Relaxed structures from a DFT study of C at the coincidence interface of Ru(0001) with N-terminated TiN(111)

They can include metastable forms and reference structures, such as a clean host or a free molecule. Learned potentials proposed many of the starting structures, and made any amorphous part.

A periodic cell (CN52Ru96Ti39), relaxed in r2SCAN with the first 42 atoms held:
188
Lattice="10.8172 0 0 -5.4086 9.368 0 0 0 21.232" pbc="T T T"
Ti 9.142 0.447 17.533
Ti 2.053 4.12 17.533
Ti -0.006 6.266 17.526
Ti 2.904 6.96 17.526
Ti -2.039 8.423 17.533
Ti 0.849 9.133 17.526
Ti 4.146 1.973 17.613
Ti 7.047 2.635 17.568
Ti -0.863 3.334 17.613
Ti 4.995 4.84 17.568
Ti -2.886 5.515 17.568
Ti 5.872 7.684 17.613
Ti 1.249 1.207 17.658
N 6.658 4.33 18.434
N 5.812 1.442 18.498
N 8.687 2.13 18.496
N 3.737 3.673 18.496
N -1.236 5.042 18.498
N 4.58 6.506 18.498
N -3.269 7.188 18.496
N 1.652 5.78 18.646
N -0.401 7.94 18.646
N 2.496 8.638 18.646
N 2.963 0.699 18.653
N 0.832 2.946 18.653
N 5.36 9.345 18.653
Ru 1.287 4.35 20.306
Ru -1.457 8.971 20.306
Ru 3.917 9.037 20.306
Ru 2.669 1.918 20.371
Ru 5.381 1.933 20.412
Ru 8.085 2.048 20.424
Ru -0.076 2.082 20.371
Ru 3.967 4.235 20.424
Ru 6.658 4.33 20.426
Ru -1.445 4.423 20.412
Ru 2.571 6.641 20.393
Ru 5.22 6.634 20.412
Ru -2.897 6.708 20.424
Ru -0.116 6.714 20.393
Ru -4.254 8.991 20.371
Ru 1.291 9.004 20.393
Ru -0.108 0.427 1.205
Ru 2.596 0.41 1.208
Ru 5.295 0.406 1.223
Ru 8.014 0.421 1.214
Ru 3.952 2.741 1.236
Ru -1.438 2.766 1.236
Ru 1.26 2.756 1.209
Ru 6.663 2.764 1.248
Ru -2.814 5.104 1.244
Ru -0.085 5.098 1.22
Ru 2.602 5.096 1.21
Ru 5.308 5.094 1.244
Ru -1.459 7.446 1.21
Ru 1.249 7.443 1.206
Ru -4.173 7.454 1.235
Ru 3.949 7.458 1.219
Ru 1.258 4.308 3.34
Ru 3.959 4.305 3.35
Ru -2.809 6.649 3.346
Ru -0.105 6.648 3.34
Ru 2.606 6.644 3.34
Ru 5.3 6.644 3.347
Ru -4.163 8.992 3.35
Ru -1.456 8.985 3.338
Ru 1.253 8.994 3.342
Ru 3.954 8.997 3.335
Ru -0.092 1.97 3.355
Ru 2.604 1.96 3.357
Ru 5.316 1.961 3.361
Ru 8.013 1.97 3.354
Ru -1.45 4.32 3.355
Ru 6.66 4.311 3.357
Ru -0.094 0.386 5.483
Ru 2.603 0.398 5.488
Ru 5.3 0.388 5.508
Ru 8.018 0.379 5.493
Ru -1.444 2.733 5.46
Ru 1.245 2.729 5.501
Ru 3.944 2.741 5.471
Ru 6.65 2.743 5.492
Ru -2.802 5.071 5.489
Ru -0.104 5.073 5.516
Ru 2.607 5.081 5.508
Ru 5.315 5.079 5.494
Ru -4.15 7.42 5.488
Ru -1.452 7.414 5.501
Ru 1.25 7.409 5.471
Ru 3.961 7.417 5.495
Ru -0.117 1.93 7.607
Ru 2.613 1.951 7.611
Ru 5.252 1.978 7.645
Ru 8.058 1.978 7.587
Ru -1.47 4.255 7.636
Ru 1.254 4.28 7.605
Ru 3.978 4.285 7.635
Ru -2.8 6.599 7.618
Ru -0.081 6.631 7.644
Ru 2.592 6.636 7.644
Ru 5.32 6.619 7.619
Ru 1.249 8.88 7.627
Ru -4.147 8.97 7.599
Ru -1.47 8.955 7.621
Ru 3.981 8.957 7.597
Ru 6.658 4.298 7.655
C 6.658 1.146 8.858
Ru -0.07 0.326 9.659
Ru 2.613 0.444 9.656
Ru -1.461 2.642 9.717
Ru 1.182 2.726 9.653
Ru 3.85 2.829 9.722
Ru -2.771 5.005 9.743
Ru -0.157 5.032 9.686
Ru 2.565 5.085 9.674
Ru 5.342 5.148 9.736
Ru -4.048 7.408 9.679
Ru -1.426 7.399 9.663
Ru 4.021 7.357 9.666
Ru 8.09 0.237 9.821
Ru 1.244 7.294 9.792
Ru 5.205 0.288 9.902
Ru 6.532 2.8 9.928
N 6.657 4.399 11.406
N 1.646 5.841 11.449
N -0.39 8.027 11.407
N -1.234 5.128 11.483
N 4.53 6.515 11.499
N -0.028 0.055 11.644
N 2.923 0.717 11.627
N 5.836 1.463 11.559
N 8.775 2.2 11.586
N 0.859 2.933 11.629
N 3.713 3.619 11.586
N -3.346 7.268 11.585
N 2.481 8.679 11.567
Ti -0.389 1.748 12.533
Ti 2.506 2.4 12.518
Ti 5.409 3.148 12.508
Ti 8.357 3.924 12.489
Ti 0.42 4.627 12.545
Ti 3.291 5.301 12.545
Ti 6.189 6.052 12.489
Ti -1.678 6.801 12.546
Ti 4.136 8.202 12.542
Ti -3.772 8.927 12.51
Ti 4.589 0.269 12.621
Ti 7.513 1.021 12.576
Ti 1.255 7.486 12.612
N 7.069 2.689 13.83
N -0.84 3.402 13.849
N 4.993 4.839 13.822
N -2.908 5.555 13.814
N -0.007 6.282 13.825
N 2.915 6.995 13.841
N 9.158 0.505 13.878
N 1.248 1.23 13.9
N 4.158 1.964 13.863
N 2.067 4.121 13.855
N 5.825 7.708 13.859
N -2.078 8.444 13.865
N 0.834 9.162 13.856
Ti 3.738 3.635 15.044
Ti 6.663 4.356 15.006
Ti -1.223 5.083 15.036
Ti 1.659 5.817 15.044
Ti 4.557 6.526 15.043
Ti -3.317 7.233 15.046
Ti -0.003 0.021 15.08
Ti 2.908 0.746 15.086
Ti 5.817 1.45 15.061
Ti 8.734 2.191 15.052
Ti 0.829 2.921 15.074
Ti -0.4 7.933 15.054
Ti 2.47 8.667 15.053
N 7.495 0.981 16.247
N 5.405 3.146 16.216
N 8.326 3.866 16.215
N 3.321 5.301 16.241
N 6.239 6.032 16.214
N -1.665 6.75 16.245
N 4.577 0.26 16.264
N -0.404 1.702 16.289
N 2.488 2.412 16.29
N 0.417 4.585 16.26
N 1.248 7.463 16.272
N 4.159 8.184 16.26
N -3.752 8.917 16.292

A periodic cell (CN52Ru96Ti39), relaxed in r2SCAN with the first 42 atoms held:
188
Lattice="10.8172 0 0 -5.4086 9.368 0 0 0 21.232" pbc="T T T"
Ti 9.142 0.447 17.533
Ti 2.053 4.12 17.533
Ti -0.006 6.266 17.526
Ti 2.904 6.96 17.526
Ti -2.039 8.423 17.533
Ti 0.849 9.133 17.526
Ti 4.146 1.973 17.613
Ti 7.047 2.635 17.568
Ti -0.863 3.334 17.613
Ti 4.995 4.84 17.568
Ti -2.886 5.515 17.568
Ti 5.872 7.684 17.613
Ti 1.249 1.207 17.658
N 6.658 4.33 18.434
N 5.812 1.442 18.498
N 8.687 2.13 18.496
N 3.737 3.673 18.496
N -1.236 5.042 18.498
N 4.58 6.506 18.498
N -3.269 7.188 18.496
N 1.652 5.78 18.646
N -0.401 7.94 18.646
N 2.496 8.638 18.646
N 2.963 0.699 18.653
N 0.832 2.946 18.653
N 5.36 9.345 18.653
Ru 1.287 4.35 20.306
Ru -1.457 8.971 20.306
Ru 3.917 9.037 20.306
Ru 2.669 1.918 20.371
Ru 5.381 1.933 20.412
Ru 8.085 2.048 20.424
Ru -0.076 2.082 20.371
Ru 3.967 4.235 20.424
Ru 6.658 4.33 20.426
Ru -1.445 4.423 20.412
Ru 2.571 6.641 20.393
Ru 5.22 6.634 20.412
Ru -2.897 6.708 20.424
Ru -0.116 6.714 20.393
Ru -4.254 8.991 20.371
Ru 1.291 9.004 20.393
Ru -0.106 0.439 1.211
Ru 2.591 0.42 1.212
Ru 5.293 0.415 1.218
Ru 8.012 0.431 1.208
Ru -1.439 2.776 1.236
Ru 1.258 2.765 1.211
Ru 3.948 2.752 1.235
Ru 6.661 2.776 1.246
Ru -2.817 5.112 1.246
Ru -0.089 5.109 1.218
Ru 2.6 5.106 1.208
Ru 5.307 5.105 1.246
Ru -4.175 7.466 1.235
Ru -1.462 7.456 1.208
Ru 1.247 7.453 1.205
Ru 3.947 7.468 1.218
Ru 8.006 1.992 3.349
Ru 1.255 4.334 3.335
Ru 3.955 4.33 3.35
Ru -2.813 6.669 3.35
Ru -0.108 6.674 3.334
Ru 2.599 6.67 3.333
Ru -1.458 9.006 3.336
Ru 1.25 9.016 3.334
Ru 3.944 9.019 3.335
Ru -0.102 1.994 3.363
Ru 2.602 1.982 3.363
Ru 5.316 1.982 3.354
Ru -1.458 4.345 3.354
Ru 6.656 4.331 3.361
Ru 5.291 6.665 3.354
Ru -4.17 9.014 3.362
Ru -0.114 0.421 5.481
Ru 2.608 0.427 5.481
Ru 5.302 0.429 5.502
Ru 7.999 0.425 5.498
Ru -1.474 2.772 5.46
Ru 1.24 2.781 5.481
Ru 3.957 2.782 5.46
Ru 6.647 2.772 5.504
Ru -2.809 5.107 5.505
Ru -0.109 5.114 5.502
Ru 2.596 5.121 5.498
Ru 5.304 5.118 5.505
Ru -4.158 7.443 5.46
Ru -1.453 7.452 5.498
Ru 1.245 7.455 5.499
Ru 3.948 7.454 5.501
Ru -0.193 2.031 7.578
Ru 2.675 2.042 7.577
Ru 5.288 1.999 7.644
Ru 7.993 1.996 7.636
Ru -1.463 4.314 7.643
Ru 3.961 4.338 7.635
Ru 1.252 4.361 7.596
Ru -2.813 6.66 7.635
Ru -0.1 6.67 7.637
Ru 2.595 6.683 7.638
Ru 5.316 6.68 7.643
Ru -4.158 8.921 7.578
Ru -1.438 8.993 7.597
Ru 1.236 9.01 7.638
Ru 3.919 9.008 7.598
Ru 6.652 4.332 7.668
C 1.245 1.21 8.761
Ru 7.989 0.365 9.687
Ru 5.305 0.471 9.697
Ru 9.26 2.683 9.72
Ru 3.921 2.897 9.719
Ru -0.152 5.094 9.694
Ru 2.546 5.157 9.684
Ru -4.042 7.414 9.72
Ru 3.983 7.43 9.697
Ru -1.401 7.472 9.685
Ru 1.241 7.453 9.728
Ru -0.163 0.337 9.763
Ru 2.703 0.425 9.763
Ru 6.579 2.739 9.764
Ru 1.192 2.865 9.763
Ru -2.753 5.064 9.761
Ru 5.305 5.194 9.763
N 6.659 4.329 11.341
N 5.853 1.418 11.484
N -1.231 5.092 11.487
N 1.658 5.794 11.484
N 4.539 6.486 11.484
N -0.39 7.933 11.479
N 2.484 8.636 11.482
N 8.776 2.177 11.608
N 3.735 3.574 11.609
N -3.35 7.242 11.606
N 10.781 0.017 11.685
N 2.925 0.692 11.684
N 0.86 2.918 11.686
Ti 7.525 0.959 12.542
Ti 5.435 3.088 12.485
Ti 8.35 3.894 12.486
Ti 3.306 5.268 12.54
Ti 6.196 6.015 12.485
Ti -1.669 6.769 12.543
Ti 4.612 0.22 12.562
Ti -0.405 1.724 12.556
Ti 2.524 2.384 12.555
Ti 0.427 4.615 12.562
Ti 1.25 7.455 12.581
Ti 4.12 8.16 12.562
Ti -3.777 8.886 12.554
N 7.068 2.657 13.817
N 5.004 4.813 13.816
N -2.914 5.523 13.816
N -0.003 6.255 13.838
N 2.915 6.968 13.838
N 0.838 9.138 13.838
N 9.149 0.478 13.871
N 1.25 1.208 13.922
N 4.176 1.935 13.864
N -0.842 3.379 13.864
N 2.076 4.1 13.871
N 5.825 7.678 13.863
N -2.068 8.415 13.871
Ti 5.819 1.43 15.046
Ti 8.726 2.166 15.048
Ti 3.75 3.622 15.048
Ti 6.659 4.33 15.003
Ti -1.228 5.055 15.045
Ti 4.566 6.508 15.045
Ti -3.318 7.204 15.048
Ti -0.002 0.002 15.089
Ti 2.919 0.727 15.089
Ti 0.83 2.894 15.089
Ti 1.673 5.796 15.05
Ti -0.398 7.915 15.052
Ti 2.474 8.649 15.051
N 7.494 0.965 16.245
N 5.409 3.128 16.216
N 8.324 3.85 16.215
N 3.326 5.289 16.244
N 6.242 6.014 16.215
N -1.662 6.738 16.245
N 4.582 0.247 16.262
N -0.404 1.689 16.293
N 2.493 2.399 16.292
N 0.416 4.574 16.262
N 1.25 7.453 16.27
N 4.16 8.171 16.262
N -3.749 8.904 16.293

A periodic cell (CN52Ru95Ti39), relaxed in r2SCAN with the first 42 atoms held:
187
Lattice="10.8172 0 0 -5.4086 9.368 0 0 0 21.232" pbc="T T T"
Ti 9.142 0.447 17.533
Ti 2.053 4.12 17.533
Ti -0.006 6.266 17.526
Ti 2.904 6.96 17.526
Ti -2.039 8.423 17.533
Ti 0.849 9.133 17.526
Ti 4.146 1.973 17.613
Ti 7.047 2.635 17.568
Ti -0.863 3.334 17.613
Ti 4.995 4.84 17.568
Ti -2.886 5.515 17.568
Ti 5.872 7.684 17.613
Ti 1.249 1.207 17.658
N 6.658 4.33 18.434
N 5.812 1.442 18.498
N 8.687 2.13 18.496
N 3.737 3.673 18.496
N -1.236 5.042 18.498
N 4.58 6.506 18.498
N -3.269 7.188 18.496
N 1.652 5.78 18.646
N -0.401 7.94 18.646
N 2.496 8.638 18.646
N 2.963 0.699 18.653
N 0.832 2.946 18.653
N 5.36 9.345 18.653
Ru 1.287 4.35 20.306
Ru -1.457 8.971 20.306
Ru 3.917 9.037 20.306
Ru 2.669 1.918 20.371
Ru 5.381 1.933 20.412
Ru 8.085 2.048 20.424
Ru -0.076 2.082 20.371
Ru 3.967 4.235 20.424
Ru 6.658 4.33 20.426
Ru -1.445 4.423 20.412
Ru 2.571 6.641 20.393
Ru 5.22 6.634 20.412
Ru -2.897 6.708 20.424
Ru -0.116 6.714 20.393
Ru -4.254 8.991 20.371
Ru 1.291 9.004 20.393
Ru -0.112 0.434 1.208
Ru 2.589 0.417 1.21
Ru 5.289 0.41 1.228
Ru 8.005 0.427 1.214
Ru 3.945 2.744 1.241
Ru -1.447 2.77 1.241
Ru 1.254 2.761 1.208
Ru -2.82 5.107 1.249
Ru -0.095 5.104 1.221
Ru 2.596 5.1 1.212
Ru 5.301 5.099 1.246
Ru 1.242 7.449 1.211
Ru -4.179 7.46 1.24
Ru -1.467 7.45 1.215
Ru 3.944 7.465 1.223
Ru 6.655 2.768 1.254
Ru 1.24 4.319 3.333
Ru 3.948 4.31 3.35
Ru -0.12 6.66 3.347
Ru 2.591 6.66 3.339
Ru -1.467 9 3.345
Ru 1.238 9.006 3.349
Ru 3.933 9.02 3.335
Ru -0.112 1.984 3.358
Ru 2.592 1.971 3.369
Ru 5.301 1.967 3.367
Ru 7.995 1.976 3.361
Ru -1.472 4.327 3.357
Ru 6.642 4.318 3.362
Ru -2.826 6.66 3.354
Ru 5.291 6.65 3.353
Ru -4.177 9.006 3.357
Ru -0.122 0.415 5.498
Ru 2.585 0.417 5.508
Ru 7.969 0.396 5.544
Ru -1.484 2.739 5.501
Ru 1.221 2.761 5.495
Ru 3.931 2.754 5.51
Ru 6.62 2.752 5.518
Ru -2.839 5.085 5.503
Ru -0.134 5.085 5.516
Ru 2.578 5.076 5.484
Ru 5.281 5.095 5.505
Ru -4.174 7.44 5.493
Ru -1.479 7.448 5.501
Ru 1.219 7.443 5.493
Ru 3.971 7.474 5.47
Ru 5.287 0.398 5.552
Ru 2.661 6.646 7.516
Ru -0.127 1.97 7.609
Ru 2.569 1.982 7.617
Ru 7.942 1.965 7.642
Ru -1.524 4.289 7.632
Ru 1.212 4.307 7.61
Ru -2.833 6.627 7.628
Ru 5.301 6.646 7.647
Ru -4.179 9.001 7.607
Ru -1.49 8.987 7.641
Ru 3.936 9.024 7.627
Ru 5.28 1.956 7.68
Ru 3.922 4.337 7.66
Ru 6.602 4.306 7.68
Ru -0.146 6.619 7.65
Ru 1.217 8.915 7.786
C 1.354 7.073 8.869
Ru -0.087 0.383 9.666
Ru 7.994 0.377 9.75
Ru 2.587 0.477 9.667
Ru 9.28 2.651 9.677
Ru 1.166 2.787 9.667
Ru 3.841 2.846 9.701
Ru -0.255 5.017 9.689
Ru 2.347 5.375 9.693
Ru -1.474 7.435 9.725
Ru -4.081 7.459 9.683
Ru 4.015 7.466 9.693
Ru 5.215 0.45 9.811
Ru 6.552 2.703 9.802
Ru -2.827 5.031 9.762
Ru 5.231 5.192 9.824
N 6.659 4.324 11.308
N -0.407 8 11.443
N 5.867 1.449 11.495
N -1.227 5.108 11.496
N 4.575 6.5 11.478
N 2.52 8.672 11.495
N -0.014 0.04 11.64
N 2.924 0.709 11.631
N 8.786 2.182 11.59
N 0.875 2.916 11.642
N 3.757 3.564 11.592
N 1.684 5.784 11.555
N -3.314 7.262 11.566
Ti -0.383 1.73 12.522
Ti 2.524 2.389 12.524
Ti 5.445 3.109 12.515
Ti 8.374 3.899 12.487
Ti 0.45 4.612 12.54
Ti 3.339 5.267 12.489
Ti 6.245 6.04 12.489
Ti -1.647 6.797 12.547
Ti 1.254 7.49 12.478
Ti 4.146 8.182 12.543
Ti -3.763 8.912 12.518
Ti 4.599 0.251 12.584
Ti 7.54 0.983 12.557
N 7.08 2.667 13.819
N 5.014 4.823 13.81
N -2.901 5.535 13.805
N 0.011 6.272 13.818
N 2.927 6.981 13.819
N 5.84 7.689 13.845
N 0.848 9.143 13.825
N 9.169 0.487 13.862
N 1.258 1.217 13.908
N 4.179 1.943 13.859
N -0.831 3.386 13.853
N 2.089 4.102 13.865
N -2.066 8.432 13.86
Ti 8.736 2.173 15.047
Ti 3.755 3.625 15.042
Ti 6.672 4.337 15.005
Ti -1.226 5.065 15.038
Ti 1.68 5.813 15.029
Ti 4.579 6.507 15.034
Ti -3.312 7.219 15.043
Ti -0.381 7.925 15.043
Ti 2.476 8.653 15.039
Ti 0.006 0.004 15.077
Ti 2.926 0.735 15.083
Ti 5.827 1.438 15.052
Ti 0.831 2.902 15.082
N 7.5 0.967 16.243
N 5.414 3.136 16.216
N 8.334 3.856 16.216
N 3.329 5.296 16.236
N 6.248 6.021 16.212
N -1.653 6.744 16.239
N 4.586 0.252 16.26
N -0.398 1.692 16.287
N 2.495 2.407 16.287
N 0.424 4.58 16.252
N 1.255 7.456 16.264
N 4.164 8.174 16.253
N -3.744 8.909 16.29

A periodic cell (CN52Ru95Ti39), relaxed in r2SCAN with the first 42 atoms held:
187
Lattice="10.8172 0 0 -5.4086 9.368 0 0 0 21.232" pbc="T T T"
Ti 9.142 0.447 17.533
Ti 2.053 4.12 17.533
Ti -0.006 6.266 17.526
Ti 2.904 6.96 17.526
Ti -2.039 8.423 17.533
Ti 0.849 9.133 17.526
Ti 4.146 1.973 17.613
Ti 7.047 2.635 17.568
Ti -0.863 3.334 17.613
Ti 4.995 4.84 17.568
Ti -2.886 5.515 17.568
Ti 5.872 7.684 17.613
Ti 1.249 1.207 17.658
N 6.658 4.33 18.434
N 5.812 1.442 18.498
N 8.687 2.13 18.496
N 3.737 3.673 18.496
N -1.236 5.042 18.498
N 4.58 6.506 18.498
N -3.269 7.188 18.496
N 1.652 5.78 18.646
N -0.401 7.94 18.646
N 2.496 8.638 18.646
N 2.963 0.699 18.653
N 0.832 2.946 18.653
N 5.36 9.345 18.653
Ru 1.287 4.35 20.306
Ru -1.457 8.971 20.306
Ru 3.917 9.037 20.306
Ru 2.669 1.918 20.371
Ru 5.381 1.933 20.412
Ru 8.085 2.048 20.424
Ru -0.076 2.082 20.371
Ru 3.967 4.235 20.424
Ru 6.658 4.33 20.426
Ru -1.445 4.423 20.412
Ru 2.571 6.641 20.393
Ru 5.22 6.634 20.412
Ru -2.897 6.708 20.424
Ru -0.116 6.714 20.393
Ru -4.254 8.991 20.371
Ru 1.291 9.004 20.393
Ru -0.104 0.44 1.209
Ru 2.595 0.422 1.207
Ru 5.295 0.419 1.218
Ru 8.017 0.434 1.209
Ru -1.439 2.781 1.244
Ru 1.26 2.773 1.207
Ru 3.952 2.758 1.242
Ru 6.664 2.78 1.249
Ru -2.814 5.117 1.25
Ru -0.084 5.112 1.22
Ru 2.601 5.11 1.209
Ru 5.311 5.109 1.25
Ru -4.171 7.466 1.247
Ru -1.46 7.458 1.209
Ru 1.251 7.456 1.208
Ru 3.952 7.473 1.22
Ru 5.316 1.99 3.349
Ru 8.017 1.998 3.349
Ru 1.258 4.341 3.34
Ru -0.102 6.684 3.342
Ru 2.608 6.681 3.345
Ru -1.457 9.015 3.338
Ru 1.257 9.022 3.331
Ru 3.956 9.024 3.337
Ru -0.094 2 3.353
Ru 2.605 1.99 3.351
Ru 3.962 4.338 3.352
Ru 6.661 4.34 3.376
Ru -1.452 4.353 3.358
Ru -2.807 6.678 3.361
Ru 5.301 6.674 3.362
Ru -4.161 9.018 3.359
Ru -0.088 0.436 5.496
Ru 2.609 0.449 5.494
Ru 5.309 0.43 5.489
Ru 8.02 0.429 5.491
Ru -1.445 2.792 5.487
Ru 1.248 2.787 5.483
Ru 3.944 2.8 5.488
Ru 6.659 2.816 5.472
Ru -2.817 5.097 5.491
Ru -0.091 5.134 5.513
Ru 2.598 5.141 5.5
Ru 5.333 5.114 5.485
Ru -4.15 7.462 5.515
Ru -1.449 7.473 5.516
Ru 1.257 7.476 5.508
Ru 3.972 7.471 5.528
Ru 5.291 2.045 7.546
Ru -0.1 2.014 7.602
Ru 2.597 2.022 7.6
Ru 8.021 2.043 7.559
Ru -1.428 4.354 7.638
Ru 1.264 4.366 7.622
Ru 3.965 4.366 7.605
Ru -2.799 6.637 7.646
Ru -0.08 6.715 7.645
Ru 2.614 6.725 7.65
Ru -4.136 9.041 7.617
Ru -1.439 9.063 7.606
Ru 1.258 9.06 7.645
Ru 3.969 9.058 7.622
Ru 5.339 6.632 7.692
C 6.647 5.163 8.591
Ru 6.607 3.173 9.361
Ru -0.056 0.426 9.658
Ru 2.663 0.526 9.662
Ru 8.026 0.45 9.68
Ru 5.366 0.64 9.676
Ru -1.532 2.715 9.657
Ru 1.194 2.806 9.658
Ru 3.92 2.9 9.663
Ru -0.083 5.135 9.708
Ru 2.552 5.204 9.68
Ru -4.02 7.528 9.712
Ru 1.273 7.529 9.721
Ru 3.946 7.546 9.727
Ru -1.339 7.583 9.691
Ru -2.633 5.18 9.895
Ru 5.222 5.268 9.981
N 6.654 4.338 11.412
N 2.494 8.614 11.435
N 5.84 1.364 11.523
N 8.734 2.148 11.546
N -1.206 5.066 11.509
N 1.659 5.771 11.487
N 4.546 6.511 11.508
N -0.398 7.895 11.497
N 10.773 0.017 11.625
N 2.896 0.691 11.642
N 0.863 2.91 11.631
N 3.741 3.569 11.576
N -3.373 7.24 11.609
Ti 5.449 3.056 12.407
Ti 4.578 0.198 12.52
Ti 7.512 0.936 12.543
Ti -0.411 1.716 12.487
Ti 2.51 2.382 12.52
Ti 8.333 3.849 12.486
Ti 3.307 5.263 12.542
Ti -1.684 6.749 12.527
Ti -3.796 8.901 12.523
Ti 0.43 4.592 12.568
Ti 6.219 6.014 12.575
Ti 1.245 7.438 12.581
Ti 4.128 8.16 12.578
N 7.064 2.645 13.808
N -0.846 3.357 13.849
N 4.995 4.804 13.826
N -2.916 5.517 13.82
N -0.007 6.244 13.837
N 2.913 6.96 13.834
N 0.829 9.122 13.83
N 9.148 0.477 13.854
N 1.245 1.203 13.897
N 4.169 1.923 13.851
N 2.074 4.083 13.863
N 5.822 7.686 13.864
N -2.078 8.407 13.867
Ti 5.817 1.417 15.031
Ti 8.739 2.151 15.04
Ti 3.755 3.618 15.036
Ti 6.651 4.317 15.009
Ti -1.24 5.052 15.04
Ti 1.676 5.79 15.045
Ti -0.393 7.909 15.043
Ti 2.918 0.72 15.078
Ti 0.828 2.887 15.077
Ti 4.556 6.513 15.056
Ti -3.321 7.209 15.053
Ti 2.474 8.638 15.052
Ti 5.405 9.366 15.078
N 7.492 0.961 16.238
N 5.405 3.117 16.214
N 8.324 3.841 16.212
N 3.324 5.282 16.244
N 6.24 6.008 16.217
N -1.663 6.734 16.244
N 4.577 0.243 16.255
N -0.405 1.688 16.289
N 2.491 2.394 16.283
N 0.416 4.568 16.256
N 1.247 7.45 16.268
N 4.158 8.171 16.264
N -3.749 8.904 16.291
